Relaxed surfaces of Ti12N9Zn8 (P-3)

Miller indices refer to the conventional cell with roughly a = 5.2 Å, c = 29.4 Å. A slab's termination, or an adsorbate's site, needn't be the most stable one. Unless it was free, the lattice is the bulk crystal's, which may come from another functional.

A (0001) slab (36 N, 48 Ti and 32 Zn atoms), relaxed in r2SCAN with the first 86 atoms held:
116
Lattice="5.1602 0 0 0 8.9378 0 0 0 42.55" pbc="T T F"
Zn 2.58 1.49 11.495
Zn 0 5.959 11.495
Zn 0.297 1.493 12.839
Zn 3.725 3.465 12.839
Zn 1.139 3.98 12.839
Zn 2.877 5.962 12.839
Zn 1.144 7.934 12.839
Zn 3.719 8.448 12.839
Ti 2.58 1.49 14.88
Ti 0 5.959 14.88
Ti 0 0 15.097
Ti 0 2.979 15.083
Ti 2.58 4.469 15.097
Ti 2.58 7.448 15.083
N 1.729 0.015 16.156
N 4.282 1.49 16.156
N 1.729 2.963 16.156
N 4.31 4.484 16.156
N 1.702 5.959 16.156
N 4.309 7.432 16.156
Ti 3.43 0.022 17.379
Ti 0.884 1.487 17.379
Ti 3.426 2.96 17.379
Ti 0.85 4.49 17.379
Ti 3.464 5.956 17.379
Ti 0.846 7.429 17.379
N 0 0 18.632
N 2.58 1.49 18.624
N 0 2.979 18.632
N 2.58 4.469 18.632
N 0 5.959 18.624
N 2.58 7.448 18.632
Ti 1.723 0.014 19.864
Ti 4.286 1.486 19.864
Ti 1.731 2.969 19.864
Ti 4.304 4.483 19.864
Ti 1.706 5.954 19.864
Ti 4.311 7.438 19.864
N 3.441 0.001 21.074
N 0.86 1.489 21.074
N 3.439 2.979 21.074
N 0.861 4.47 21.074
N 3.44 5.958 21.074
N 0.859 7.448 21.074
Ti 0 0 22.306
Ti 2.58 1.49 22.327
Ti 0 2.979 22.285
Ti 2.58 4.469 22.306
Ti 0 5.959 22.327
Ti 2.58 7.448 22.285
N 1.719 -0.001 23.538
N 4.301 1.489 23.538
N 1.72 2.98 23.538
N 4.3 4.468 23.538
N 1.721 5.958 23.538
N 4.3 7.449 23.538
Ti 0.85 1.5 24.747
Ti 3.454 2.983 24.747
Ti 0.857 4.455 24.747
Ti 3.43 5.969 24.747
Ti 0.874 7.452 24.747
Ti 3.437 8.924 24.747
N 0 0 25.979
N 2.58 1.49 25.98
N 0 2.979 25.987
N 2.58 4.469 25.979
N 0 5.959 25.98
N 2.58 7.448 25.987
Ti 4.314 1.509 27.233
Ti 1.696 2.981 27.233
Ti 4.31 4.447 27.233
Ti 1.734 5.978 27.233
Ti 4.277 7.45 27.233
Ti 1.73 8.916 27.233
N 0.851 1.505 28.456
N 3.458 2.979 28.456
N 0.851 4.453 28.456
N 3.431 5.974 28.456
N 0.878 7.448 28.456
N 3.431 8.922 28.456
Ti 0 0 29.514
Ti 2.58 1.49 29.529
Ti 2.58 4.469 29.514
Ti 0 5.959 29.529
Ti 0 2.979 29.732
Ti 2.58 7.448 29.732
Zn 2.569 1.49 7.161
Zn 5.155 2.989 7.152
Zn 5.149 5.959 7.161
Zn 2.574 7.458 7.152
Ti 5.151 0.002 7.884
Ti 2.571 4.471 7.884
Zn 1.26 2.233 9.365
Zn 3.868 2.257 9.358
Zn 0.002 4.456 9.36
Zn 1.288 6.725 9.358
Zn 3.84 6.702 9.365
Zn 2.582 8.925 9.36
Ti 5.149 0.002 10.412
Ti 2.568 4.471 10.412
Zn 1.378 0.606 31.795
Zn 3.942 0.893 31.792
Zn 2.409 2.971 31.77
Zn 3.958 5.075 31.795
Zn 1.362 5.362 31.792
Zn 4.989 7.439 31.77
Zn 0.001 2.97 32.953
Zn 2.581 7.439 32.953
Ti 2.574 4.429 34.159
Ti 5.154 8.898 34.159
Zn 1.31 2.191 35.131
Zn 3.85 2.179 35.128
Zn 5.147 4.468 35.106
Zn 1.27 6.648 35.128
Zn 3.89 6.66 35.131
Zn 2.567 8.937 35.106
